Relaxed structures from a DFT study of these cases:
- a 2-atom Ag cluster on bare α-Al2O3(0001)
- a single Ag adatom on bare α-Al2O3(0001)
- a 3-atom Ag cluster on bare α-Al2O3(0001)
- a 4-atom Ag cluster on bare α-Al2O3(0001)
- a 5-atom Ag cluster on bare α-Al2O3(0001)
- a 6-atom Ag cluster on bare α-Al2O3(0001)

They can include metastable forms and reference structures, such as a clean host or a free molecule. Learned potentials proposed many of the starting structures, and made any amorphous part.

A slab (Ag5Al56O84, net moment 1 μB), relaxed in rev-vdW-DF2 with the first 35 atoms held:
145
Lattice="12.5758 0 0 -6.2879 10.891 0 0 0 25.3" pbc="T T F"
Al 0.001 0 2
Al 8.085 1.556 2
Al 3.594 3.112 2
Al -0.897 4.668 2
Al 7.187 6.224 2
Al 2.696 7.78 2
Al -1.796 9.336 2
O 11.002 0.59 2.137
O 1.299 1.069 2.137
O 3.871 1.453 2.137
O 6.511 2.146 2.137
O 9.383 2.625 2.137
O -0.621 3.009 2.137
O 2.019 3.702 2.137
O 4.892 4.181 2.137
O 7.464 4.565 2.137
O -2.472 5.258 2.137
O 0.401 5.737 2.137
O 2.972 6.121 2.137
O 5.612 6.814 2.137
O -4.091 7.293 2.137
O -1.519 7.677 2.137
O 1.121 8.369 2.137
O 3.994 8.848 2.137
O 6.565 9.233 2.137
O -3.37 9.925 2.137
O -0.498 10.404 2.137
O 2.074 10.789 2.137
Al 5.39 1.038 3.002
Al 0.899 2.593 3.002
Al 8.984 4.149 3.002
Al 4.492 5.705 3.002
Al 0.001 7.261 3.002
Al -4.49 8.817 3.002
Al 3.594 10.373 3.002
Al 2.696 0.519 3.302
Al 10.781 2.071 3.298
Al 6.286 3.633 3.304
Al 1.799 5.187 3.305
Al -2.694 6.746 3.305
Al 5.391 8.298 3.303
Al 0.899 9.851 3.306
O 4.28 0.065 4.302
O 6.787 0.554 4.3
O 9.588 0.944 4.303
O -0.217 1.625 4.283
O 2.309 2.119 4.298
O 5.105 2.492 4.302
O 7.868 3.168 4.304
O 10.383 3.678 4.302
O 0.62 4.05 4.297
O 3.383 4.735 4.298
O 5.907 5.223 4.312
O 8.696 5.597 4.303
O -1.126 6.279 4.321
O 1.397 6.782 4.309
O 4.207 7.155 4.301
O 6.969 7.842 4.293
O -3.087 8.334 4.298
O -0.289 8.714 4.313
O 2.474 9.398 4.305
O 4.987 9.895 4.284
O -4.773 10.266 4.284
Al 8.072 1.541 5.204
Al 3.596 3.122 5.202
Al -0.88 4.657 5.207
Al 7.191 6.242 5.213
Al 2.699 7.777 5.207
Al -1.805 9.333 5.208
Al -6.287 10.889 5.16
Al 5.386 1.035 5.608
Al 0.91 2.596 5.631
Al 8.979 4.151 5.558
Al 4.495 5.705 5.623
Al -0.004 7.264 5.631
Al -4.494 8.818 5.64
Al 3.592 10.366 5.631
O 8.369 0.12 6.512
O 11.184 0.49 6.47
O 1.124 0.955 6.457
O 3.881 1.652 6.527
O 6.673 2.025 6.521
O 9.21 2.564 6.541
O -0.62 3.234 6.479
O 2.208 3.595 6.507
O 4.712 4.083 6.519
O 0.203 5.638 6.529
O 2.982 6.323 6.528
O 5.794 6.698 6.518
O 8.298 7.19 6.494
O -1.517 7.884 6.534
O 1.294 8.266 6.533
O 3.814 8.743 6.509
O 6.548 9.446 6.473
O -3.177 9.825 6.49
O 7.516 4.742 6.563
O -2.361 5.106 6.603
O -0.683 10.332 6.558
Al 10.824 2.063 7.444
Al 2.67 0.513 7.454
Al 6.275 3.628 7.545
Al 1.795 5.173 7.537
Al 5.404 8.311 7.512
Al 0.914 9.855 7.543
Al -2.72 6.781 7.567
Al 0.01 0 7.732
Al 8.089 1.542 7.814
Al 3.568 3.111 7.811
Al -0.871 4.653 7.839
Al 7.186 6.27 7.835
Al 2.707 7.793 7.814
Al -1.824 9.337 7.826
Al 8.979 4.178 8.356
O -0.353 1.548 8.584
O -4.762 10.437 8.599
O 6.987 0.44 8.709
Al 5.401 1.036 8.747
O 9.636 1.114 8.659
O 2.432 1.99 8.67
O 5.094 2.701 8.691
O 7.695 3.077 8.655
O -2.023 3.522 8.692
O 0.637 4.218 8.69
O 3.189 4.632 8.703
O 6.066 5.126 8.682
O 8.7 5.834 8.689
O -1.298 6.189 8.699
O 1.582 6.673 8.691
O 4.226 7.383 8.697
O 6.791 7.795 8.667
O -2.957 8.257 8.692
O -0.285 8.933 8.702
O 2.322 9.32 8.703
O 5.177 9.814 8.668
O -2.229 10.874 8.729
Al 4.488 5.713 8.851
Al 0 7.267 8.855
Al 3.614 10.363 9.118
Al 0.89 2.592 9.209
Al -4.51 8.818 9.208
Ag 10.711 1.984 10.638
Ag 2.359 0.472 10.724
Ag 5.876 10.596 11.131
Ag 0.579 2.252 11.828
Ag -4.609 8.955 11.823

A slab (Ag5Al56O84, net moment 1 μB), relaxed in PBEsol with the first 35 atoms held:
145
Lattice="12.5758 0 0 -6.2879 10.891 0 0 0 25.3" pbc="T T F"
Al 0.001 0 2
Al 8.085 1.556 2
Al 3.594 3.112 2
Al -0.897 4.668 2
Al 7.187 6.224 2
Al 2.696 7.78 2
Al -1.796 9.336 2
O 11.002 0.59 2.137
O 1.299 1.069 2.137
O 3.871 1.453 2.137
O 6.511 2.146 2.137
O 9.383 2.625 2.137
O -0.621 3.009 2.137
O 2.019 3.702 2.137
O 4.892 4.181 2.137
O 7.464 4.565 2.137
O -2.472 5.258 2.137
O 0.401 5.737 2.137
O 2.972 6.121 2.137
O 5.612 6.814 2.137
O -4.091 7.293 2.137
O -1.519 7.677 2.137
O 1.121 8.369 2.137
O 3.994 8.848 2.137
O 6.565 9.233 2.137
O -3.37 9.925 2.137
O -0.498 10.404 2.137
O 2.074 10.789 2.137
Al 5.39 1.038 3.002
Al 0.899 2.593 3.002
Al 8.984 4.149 3.002
Al 4.492 5.705 3.002
Al 0.001 7.261 3.002
Al -4.49 8.817 3.002
Al 3.594 10.373 3.002
Al 2.694 0.521 3.297
Al 10.777 2.071 3.299
Al 6.289 3.632 3.3
Al 1.802 5.18 3.291
Al -2.701 6.742 3.296
Al 5.394 8.299 3.295
Al 0.903 9.86 3.29
O 4.272 0.07 4.292
O 6.782 0.557 4.288
O 9.591 0.931 4.288
O -0.21 1.629 4.29
O 2.299 2.123 4.293
O 5.105 2.487 4.288
O 7.867 3.17 4.299
O 10.383 3.663 4.297
O 0.604 4.062 4.31
O 3.374 4.728 4.285
O 5.896 5.222 4.292
O 8.699 5.598 4.295
O -1.114 6.283 4.296
O 1.398 6.79 4.275
O 4.219 7.15 4.268
O 6.987 7.845 4.285
O -3.068 8.335 4.311
O -0.299 8.716 4.293
O 2.464 9.389 4.288
O 4.995 9.894 4.285
O -4.769 10.272 4.296
Al 12.573 0.002 5.192
Al 8.079 1.546 5.199
Al 3.602 3.116 5.191
Al -0.925 4.657 5.213
Al 7.187 6.226 5.198
Al 2.729 7.768 5.156
Al -1.799 9.368 5.207
Al 0.005 7.264 5.491
Al 5.391 1.051 5.601
Al 0.898 2.594 5.59
Al 8.967 4.136 5.612
Al 4.509 5.7 5.629
Al -4.488 8.81 5.607
Al 3.594 10.378 5.632
O 2.964 6.336 6.434
O 3.791 8.727 6.445
O 8.344 0.108 6.468
O 11.195 0.493 6.465
O 1.12 0.992 6.508
O 3.882 1.657 6.505
O 6.67 2.028 6.522
O 9.198 2.519 6.514
O -0.586 3.231 6.541
O 2.18 3.596 6.508
O 4.699 4.066 6.481
O 7.464 4.765 6.515
O -2.309 5.125 6.502
O 0.215 5.715 6.542
O 5.808 6.718 6.468
O 8.311 7.196 6.511
O 1.223 8.232 6.527
O 6.58 9.44 6.493
O -3.178 9.795 6.507
O -0.69 10.315 6.507
O -1.422 7.838 6.586
Al 2.692 0.526 7.51
Al 10.757 2.028 7.534
Al 6.271 3.645 7.528
Al 1.845 5.195 7.468
Al 5.377 8.304 7.492
Al 0.915 9.884 7.494
Al -2.734 6.711 7.554
Al 2.734 7.783 7.735
Al 8.103 1.531 7.806
Al 3.608 3.14 7.795
Al -0.921 4.648 7.84
Al 7.133 6.218 7.801
Al -1.795 9.351 7.841
Al 6.25 10.877 7.788
Al -0.049 7.254 8.09
O 3.211 4.68 8.649
O -1.307 6.193 8.633
O 1.544 6.691 8.563
O 4.226 7.323 8.588
O 2.337 9.321 8.589
O 5.12 9.774 8.614
O -4.778 10.488 8.646
O 6.968 0.43 8.679
Al 5.391 1.054 8.733
O 9.61 1.072 8.652
O -0.414 1.514 8.664
O 2.489 2.015 8.652
Al 0.896 2.586 8.655
O 5.106 2.719 8.682
O 7.664 3.058 8.672
O -2.033 3.53 8.685
O 0.647 4.277 8.691
O 6.014 5.121 8.664
O 8.666 5.802 8.68
O 6.76 7.751 8.665
O -2.925 8.225 8.666
O -0.234 8.9 8.659
O -2.207 10.869 8.681
Al 8.962 4.136 8.789
Al -4.509 8.82 8.768
Al 4.492 5.721 9.227
Al 3.609 10.352 9.253
Ag 1.318 8.675 10.626
Ag 1.908 5.739 10.654
Ag 3.884 7.522 11.138
Ag 3.344 10.091 11.803
Ag 1.771 7.266 12.828

A slab (Ag5Al56O84, net moment 1 μB), relaxed in rev-vdW-DF2 with the first 35 atoms held:
145
Lattice="12.5758 0 0 -6.2879 10.891 0 0 0 25.3" pbc="T T F"
Al 0.001 0 2
Al 8.085 1.556 2
Al 3.594 3.112 2
Al -0.897 4.668 2
Al 7.187 6.224 2
Al 2.696 7.78 2
Al -1.796 9.336 2
O 11.002 0.59 2.137
O 1.299 1.069 2.137
O 3.871 1.453 2.137
O 6.511 2.146 2.137
O 9.383 2.625 2.137
O -0.621 3.009 2.137
O 2.019 3.702 2.137
O 4.892 4.181 2.137
O 7.464 4.565 2.137
O -2.472 5.258 2.137
O 0.401 5.737 2.137
O 2.972 6.121 2.137
O 5.612 6.814 2.137
O -4.091 7.293 2.137
O -1.519 7.677 2.137
O 1.121 8.369 2.137
O 3.994 8.848 2.137
O 6.565 9.233 2.137
O -3.37 9.925 2.137
O -0.498 10.404 2.137
O 2.074 10.789 2.137
Al 5.39 1.038 3.002
Al 0.899 2.593 3.002
Al 8.984 4.149 3.002
Al 4.492 5.705 3.002
Al 0.001 7.261 3.002
Al -4.49 8.817 3.002
Al 3.594 10.373 3.002
Al 2.694 0.521 3.306
Al 10.777 2.071 3.307
Al 6.289 3.632 3.308
Al 1.802 5.18 3.299
Al -2.701 6.742 3.305
Al 5.394 8.299 3.303
Al 0.903 9.861 3.299
O 4.271 0.071 4.301
O 6.784 0.557 4.298
O 9.591 0.931 4.298
O -0.212 1.627 4.3
O 2.299 2.122 4.302
O 5.105 2.489 4.299
O 7.866 3.171 4.307
O 10.382 3.663 4.304
O 0.604 4.063 4.32
O 3.374 4.728 4.294
O 5.897 5.222 4.302
O 8.699 5.6 4.303
O -1.115 6.283 4.307
O 1.399 6.789 4.288
O 4.219 7.152 4.279
O 6.985 7.844 4.296
O -3.066 8.334 4.324
O -0.298 8.716 4.304
O 2.463 9.388 4.3
O 4.995 9.892 4.294
O -4.768 10.271 4.304
Al 12.574 -0.001 5.202
Al 8.08 1.548 5.209
Al 3.6 3.116 5.202
Al -0.926 4.655 5.223
Al 7.189 6.225 5.21
Al 2.73 7.767 5.173
Al -1.797 9.371 5.217
Al 0.005 7.262 5.51
Al 5.391 1.053 5.625
Al 0.897 2.592 5.618
Al 8.966 4.137 5.631
Al 4.511 5.7 5.641
Al -4.487 8.809 5.628
Al 3.592 10.378 5.645
O 8.343 0.106 6.49
O 11.194 0.493 6.485
O 1.122 0.981 6.521
O 3.875 1.659 6.524
O 6.675 2.035 6.537
O 9.199 2.519 6.526
O 2.185 3.6 6.522
O 4.702 4.068 6.504
O 7.461 4.767 6.53
O -2.307 5.128 6.518
O 2.97 6.336 6.456
O 5.805 6.718 6.493
O 8.314 7.192 6.531
O 3.793 8.729 6.469
O 6.576 9.436 6.509
O -3.175 9.799 6.527
O -0.688 10.312 6.523
O -0.597 3.231 6.553
O 0.218 5.707 6.56
O -1.423 7.833 6.611
O 1.222 8.232 6.55
Al 2.69 0.526 7.525
Al 10.758 2.032 7.545
Al 6.273 3.644 7.544
Al 1.848 5.194 7.478
Al 5.378 8.302 7.516
Al 0.915 9.886 7.518
Al -2.733 6.708 7.574
Al 8.101 1.537 7.823
Al 3.605 3.137 7.813
Al 7.139 6.218 7.823
Al 2.735 7.786 7.767
Al 6.256 10.875 7.805
Al -0.922 4.643 7.856
Al -1.798 9.355 7.862
Al -0.047 7.257 8.131
O 1.545 6.687 8.587
O 4.221 7.327 8.628
O 2.333 9.322 8.627
O 5.124 9.777 8.64
O 6.965 0.439 8.711
O 9.61 1.078 8.669
O -0.41 1.512 8.693
O 2.485 2.016 8.688
O 5.105 2.714 8.711
O 7.671 3.062 8.704
O -2.034 3.532 8.718
O 0.641 4.266 8.728
O 3.211 4.678 8.674
O 6.017 5.122 8.691
O 8.67 5.796 8.712
O -1.303 6.188 8.66
O 6.767 7.749 8.698
O -2.928 8.229 8.697
O -0.24 8.905 8.686
O -4.777 10.483 8.678
O -2.203 10.873 8.715
Al 0.896 2.58 8.811
Al 5.391 1.055 8.856
Al 8.964 4.136 8.896
Al -4.508 8.819 8.871
Al 4.492 5.724 9.251
Al 3.611 10.356 9.268
Ag 1.78 5.65 10.688
Ag 1.283 8.715 10.729
Ag 3.769 7.417 11.315
Ag 3.446 10.121 11.816
Ag 1.463 7.122 12.898

A slab (Ag6Al56O84), relaxed in r2SCAN+rVV10 with the first 35 atoms held:
146
Lattice="12.5758 0 0 -6.2879 10.891 0 0 0 25.3" pbc="T T F"
Al 0.001 0 2
Al 8.085 1.556 2
Al 3.594 3.112 2
Al -0.897 4.668 2
Al 7.187 6.224 2
Al 2.696 7.78 2
Al -1.796 9.336 2
O 11.002 0.59 2.137
O 1.299 1.069 2.137
O 3.871 1.453 2.137
O 6.511 2.146 2.137
O 9.383 2.625 2.137
O -0.621 3.009 2.137
O 2.019 3.702 2.137
O 4.892 4.181 2.137
O 7.464 4.565 2.137
O -2.472 5.258 2.137
O 0.401 5.737 2.137
O 2.972 6.121 2.137
O 5.612 6.814 2.137
O -4.091 7.293 2.137
O -1.519 7.677 2.137
O 1.121 8.369 2.137
O 3.994 8.848 2.137
O 6.565 9.233 2.137
O -3.37 9.925 2.137
O -0.498 10.404 2.137
O 2.074 10.789 2.137
Al 5.39 1.038 3.002
Al 0.899 2.593 3.002
Al 8.984 4.149 3.002
Al 4.492 5.705 3.002
Al 0.001 7.261 3.002
Al -4.49 8.817 3.002
Al 3.594 10.373 3.002
Al 2.699 0.523 3.277
Al 10.78 2.076 3.284
Al 6.288 3.63 3.281
Al 1.798 5.182 3.278
Al -2.697 6.739 3.281
Al 5.389 8.296 3.283
Al 0.901 9.858 3.283
O 4.272 0.051 4.277
O 6.795 0.556 4.28
O 9.595 0.928 4.293
O -0.223 1.623 4.279
O 2.291 2.115 4.258
O 5.108 2.483 4.26
O 7.876 3.177 4.282
O 10.375 3.675 4.277
O 0.598 4.059 4.282
O 3.38 4.738 4.26
O 5.898 5.23 4.274
O 8.691 5.615 4.294
O -1.112 6.282 4.281
O 1.402 6.795 4.28
O 4.212 7.162 4.275
O 6.982 7.841 4.283
O -3.073 8.339 4.295
O -0.286 8.707 4.281
O 2.476 9.387 4.302
O 5.006 9.891 4.306
O -4.784 10.258 4.281
Al 3.593 3.111 5.135
Al 0.003 0.022 5.189
Al 8.083 1.557 5.189
Al -0.919 4.657 5.187
Al 7.169 6.22 5.193
Al 2.72 7.766 5.188
Al -1.775 9.348 5.198
Al 0.004 7.256 5.512
Al -4.485 8.811 5.519
Al 5.395 1.042 5.604
Al 0.893 2.602 5.608
Al 8.979 4.148 5.588
Al 4.494 5.7 5.606
Al 3.591 10.371 5.606
O 1.105 0.952 6.438
O 3.86 1.667 6.41
O 2.208 3.615 6.406
O 4.716 4.061 6.419
O 2.967 6.346 6.443
O 8.366 0.102 6.501
O 11.19 0.471 6.501
O 6.706 2.046 6.451
O 9.199 2.543 6.511
O -0.624 3.238 6.468
O 7.47 4.779 6.489
O -2.31 5.14 6.483
O 0.223 5.688 6.506
O 5.793 6.697 6.465
O 8.303 7.254 6.531
O -1.443 7.848 6.525
O 3.798 8.746 6.499
O -3.226 9.792 6.5
O -0.702 10.302 6.463
O 1.225 8.215 6.566
O 6.651 9.397 6.569
Al 2.699 0.568 7.409
Al 6.258 3.618 7.424
Al 1.832 5.158 7.414
Al 10.807 2.083 7.517
Al -2.694 6.724 7.538
Al 5.367 8.26 7.536
Al 0.871 9.896 7.538
Al 3.592 3.116 7.688
Al 0.008 0.049 7.803
Al 8.06 1.561 7.778
Al -0.885 4.642 7.785
Al 7.134 6.197 7.799
Al 2.71 7.76 7.797
Al -1.793 9.377 7.816
Al -0.014 7.291 8.217
Al -4.525 8.791 8.243
O 2.429 2.032 8.501
O 5.106 2.65 8.543
O 3.229 4.655 8.533
O 4.096 0.034 8.602
O 6.917 0.485 8.641
O 9.6 1.148 8.639
O 0.656 4.207 8.594
O 5.997 5.086 8.625
O 8.68 5.791 8.633
O -1.273 6.187 8.601
O 1.546 6.643 8.62
O 6.766 7.73 8.63
O -2.939 8.244 8.588
O -0.278 8.934 8.63
O 2.299 9.304 8.637
O 5.167 9.796 8.633
O -4.735 10.472 8.621
O -0.344 1.576 8.653
O 7.651 3.093 8.656
O -2.011 3.557 8.656
Al 8.984 4.138 8.745
O 4.206 7.311 8.651
Al 3.59 10.38 8.796
Al 5.374 1.053 9.163
Al 0.95 2.602 9.209
Al 4.461 5.688 9.164
Ag 1.64 5.289 10.547
Ag 2.492 0.469 10.576
Ag 5.751 3.59 10.703
Ag 2.658 2.987 11.417
Ag 4.84 1.294 11.772
Ag 4.065 5.369 11.802

A slab (Ag6Al56O84), relaxed in r2SCAN+rVV10 with the first 35 atoms held:
146
Lattice="12.5758 0 0 -6.2879 10.891 0 0 0 25.3" pbc="T T F"
Al 0.001 0 2
Al 8.085 1.556 2
Al 3.594 3.112 2
Al -0.897 4.668 2
Al 7.187 6.224 2
Al 2.696 7.78 2
Al -1.796 9.336 2
O 11.002 0.59 2.137
O 1.299 1.069 2.137
O 3.871 1.453 2.137
O 6.511 2.146 2.137
O 9.383 2.625 2.137
O -0.621 3.009 2.137
O 2.019 3.702 2.137
O 4.892 4.181 2.137
O 7.464 4.565 2.137
O -2.472 5.258 2.137
O 0.401 5.737 2.137
O 2.972 6.121 2.137
O 5.612 6.814 2.137
O -4.091 7.293 2.137
O -1.519 7.677 2.137
O 1.121 8.369 2.137
O 3.994 8.848 2.137
O 6.565 9.233 2.137
O -3.37 9.925 2.137
O -0.498 10.404 2.137
O 2.074 10.789 2.137
Al 5.39 1.038 3.002
Al 0.899 2.593 3.002
Al 8.984 4.149 3.002
Al 4.492 5.705 3.002
Al 0.001 7.261 3.002
Al -4.49 8.817 3.002
Al 3.594 10.373 3.002
Al 2.694 0.523 3.282
Al 10.778 2.071 3.283
Al 6.288 3.633 3.285
Al 1.801 5.181 3.28
Al -2.7 6.741 3.281
Al 5.392 8.299 3.28
Al 0.904 9.859 3.276
O 4.274 0.066 4.279
O 6.785 0.563 4.277
O 9.59 0.93 4.278
O -0.209 1.63 4.276
O 2.301 2.127 4.282
O 5.1 2.485 4.278
O 7.866 3.169 4.29
O 10.377 3.666 4.279
O 0.602 4.068 4.302
O 3.376 4.73 4.274
O 5.897 5.225 4.278
O 8.697 5.601 4.284
O -1.108 6.278 4.29
O 1.396 6.792 4.272
O 4.214 7.151 4.263
O 6.989 7.841 4.276
O -3.07 8.336 4.296
O -0.297 8.713 4.282
O 2.466 9.386 4.28
O 4.999 9.898 4.275
O -4.771 10.268 4.28
Al 0.003 0.01 5.173
Al 8.083 1.549 5.188
Al 3.598 3.122 5.182
Al -0.933 4.647 5.194
Al 7.185 6.221 5.182
Al 2.724 7.763 5.154
Al -1.796 9.362 5.186
Al 0.003 7.263 5.489
Al 5.389 1.052 5.574
Al 0.902 2.605 5.592
Al 8.969 4.137 5.596
Al 4.499 5.699 5.615
Al -4.487 8.809 5.579
Al 3.597 10.38 5.612
O 8.348 0.113 6.446
O 11.198 0.494 6.446
O 2.965 6.34 6.437
O 5.812 6.717 6.446
O 3.796 8.728 6.42
O 1.12 0.982 6.473
O 3.889 1.653 6.493
O 6.666 2.017 6.514
O 9.194 2.52 6.491
O -0.603 3.244 6.492
O 2.195 3.601 6.484
O 4.709 4.067 6.454
O 7.471 4.77 6.487
O -2.303 5.131 6.476
O 8.304 7.207 6.508
O -1.44 7.849 6.54
O 1.229 8.226 6.516
O 6.587 9.432 6.471
O -3.185 9.797 6.482
O -0.685 10.321 6.478
O 0.233 5.753 6.574
Al 5.372 8.3 7.421
Al 0.935 9.876 7.445
Al 2.685 0.533 7.481
Al 10.763 2.036 7.507
Al 6.275 3.648 7.497
Al 1.858 5.192 7.515
Al -2.719 6.71 7.527
Al 2.741 7.793 7.731
Al 8.113 1.528 7.788
Al 3.603 3.147 7.767
Al -0.912 4.643 7.811
Al 7.143 6.219 7.774
Al -1.803 9.345 7.781
Al 6.257 10.887 7.751
Al -0.005 7.217 8.109
O 4.245 7.304 8.548
O 9.618 1.071 8.621
O -0.394 1.524 8.627
O 2.483 2.016 8.623
O 5.109 2.718 8.641
O 7.679 3.059 8.639
O -2.038 3.536 8.647
O 0.64 4.253 8.633
O 3.232 4.671 8.619
O 6.026 5.124 8.616
O 8.672 5.794 8.644
O -1.302 6.193 8.602
O 1.588 6.714 8.626
O -2.921 8.229 8.628
O -0.25 8.889 8.577
O 2.344 9.339 8.555
O 5.116 9.774 8.554
O -4.782 10.481 8.611
O -2.197 10.863 8.633
O 6.957 0.421 8.658
Al 5.384 1.06 8.658
O 6.761 7.759 8.661
Al -4.496 8.822 8.716
Al 0.906 2.592 8.784
Al 8.965 4.137 8.804
Al 4.501 5.697 9.185
Al 3.608 10.356 9.245
Ag 0.649 9.322 10.593
Ag 5.037 8.337 10.689
Ag 2.318 7.122 10.88
Ag 4.518 5.879 11.787
Ag 3.082 9.77 11.764
Ag 1 8.234 12.97

A slab (Ag6Al56O84), relaxed in r2SCAN+rVV10 with the first 35 atoms held:
146
Lattice="12.5758 0 0 -6.2879 10.891 0 0 0 25.3" pbc="T T F"
Al 0.001 0 2
Al 8.085 1.556 2
Al 3.594 3.112 2
Al -0.897 4.668 2
Al 7.187 6.224 2
Al 2.696 7.78 2
Al -1.796 9.336 2
O 11.002 0.59 2.137
O 1.299 1.069 2.137
O 3.871 1.453 2.137
O 6.511 2.146 2.137
O 9.383 2.625 2.137
O -0.621 3.009 2.137
O 2.019 3.702 2.137
O 4.892 4.181 2.137
O 7.464 4.565 2.137
O -2.472 5.258 2.137
O 0.401 5.737 2.137
O 2.972 6.121 2.137
O 5.612 6.814 2.137
O -4.091 7.293 2.137
O -1.519 7.677 2.137
O 1.121 8.369 2.137
O 3.994 8.848 2.137
O 6.565 9.233 2.137
O -3.37 9.925 2.137
O -0.498 10.404 2.137
O 2.074 10.789 2.137
Al 5.39 1.038 3.002
Al 0.899 2.593 3.002
Al 8.984 4.149 3.002
Al 4.492 5.705 3.002
Al 0.001 7.261 3.002
Al -4.49 8.817 3.002
Al 3.594 10.373 3.002
Al 2.696 0.518 3.284
Al 10.784 2.074 3.282
Al 6.285 3.63 3.285
Al 1.797 5.184 3.285
Al -2.691 6.745 3.28
Al 5.393 8.298 3.284
Al 0.894 9.855 3.28
O 4.281 0.068 4.263
O 6.803 0.56 4.281
O 9.585 0.945 4.293
O -0.224 1.609 4.29
O 2.295 2.118 4.28
O 5.106 2.494 4.282
O 7.873 3.18 4.283
O 10.386 3.674 4.281
O 0.615 4.036 4.275
O 3.387 4.734 4.289
O 5.906 5.23 4.303
O 8.689 5.595 4.283
O -1.118 6.271 4.283
O 1.401 6.775 4.28
O 4.206 7.169 4.302
O 6.966 7.847 4.277
O -3.095 8.338 4.264
O -0.283 8.705 4.262
O 2.49 9.397 4.282
O 4.988 9.904 4.284
O -4.78 10.271 4.275
Al -1.797 9.336 5.138
Al 8.066 1.57 5.194
Al 3.592 3.106 5.185
Al -0.879 4.654 5.182
Al 7.192 6.252 5.186
Al 2.677 7.771 5.183
Al -6.275 10.881 5.192
Al 8.986 4.151 5.527
Al 3.596 10.382 5.527
Al 5.382 1.038 5.609
Al 0.901 2.586 5.591
Al 4.5 5.703 5.598
Al -0.005 7.25 5.603
Al -4.487 8.829 5.61
O 8.295 7.181 6.448
O -1.531 7.886 6.421
O 1.314 8.257 6.444
O -3.176 9.833 6.435
O -0.678 10.285 6.424
O 8.4 0.084 6.503
O 11.128 0.458 6.524
O 1.105 0.968 6.484
O 3.865 1.666 6.464
O 6.702 2.021 6.465
O 9.194 2.585 6.513
O -0.608 3.212 6.476
O 2.189 3.59 6.487
O 4.719 4.083 6.496
O -2.336 5.132 6.504
O 0.202 5.621 6.468
O 2.989 6.343 6.486
O 5.801 6.697 6.497
O 6.568 9.448 6.458
O 7.547 4.738 6.571
O 3.802 8.835 6.566
Al -2.69 6.781 7.411
Al 0.859 9.83 7.409
Al 2.713 0.499 7.481
Al 10.787 2.082 7.528
Al 6.269 3.592 7.53
Al 1.785 5.189 7.49
Al 5.435 8.306 7.525
Al -1.799 9.341 7.688
Al 8.047 1.542 7.804
Al 3.6 3.087 7.768
Al -0.885 4.679 7.776
Al 7.2 6.254 7.798
Al 2.665 7.766 7.789
Al -6.248 10.869 7.791
Al 8.958 4.142 8.294
Al 3.613 10.352 8.288
O -2.951 8.254 8.54
O -0.283 8.857 8.537
O 6.895 0.419 8.585
O 9.592 1.113 8.593
O -0.384 1.518 8.63
O 2.478 1.986 8.635
O 5.105 2.647 8.635
O 7.672 3.07 8.635
O -2.031 3.579 8.601
O 0.622 4.251 8.645
O 3.192 4.627 8.625
O 6.071 5.121 8.638
O 8.745 5.822 8.643
O -1.286 6.233 8.594
O 1.536 6.671 8.617
O 4.211 7.359 8.628
O 6.833 7.777 8.637
O 2.263 9.322 8.639
O 5.185 9.778 8.626
O -4.732 10.446 8.614
O -2.161 10.844 8.605
Al 0.908 2.59 8.769
Al 4.49 5.699 8.758
Al 5.367 1.026 9.143
Al 0.004 7.252 9.13
Al -4.476 8.835 9.136
Ag -2.656 6.87 10.579
Ag 0.802 9.825 10.57
Ag -1.946 9.554 11.036
Ag -0.203 7.516 11.724
Ag -4.369 8.647 11.748
Ag 5.61 0.915 11.756
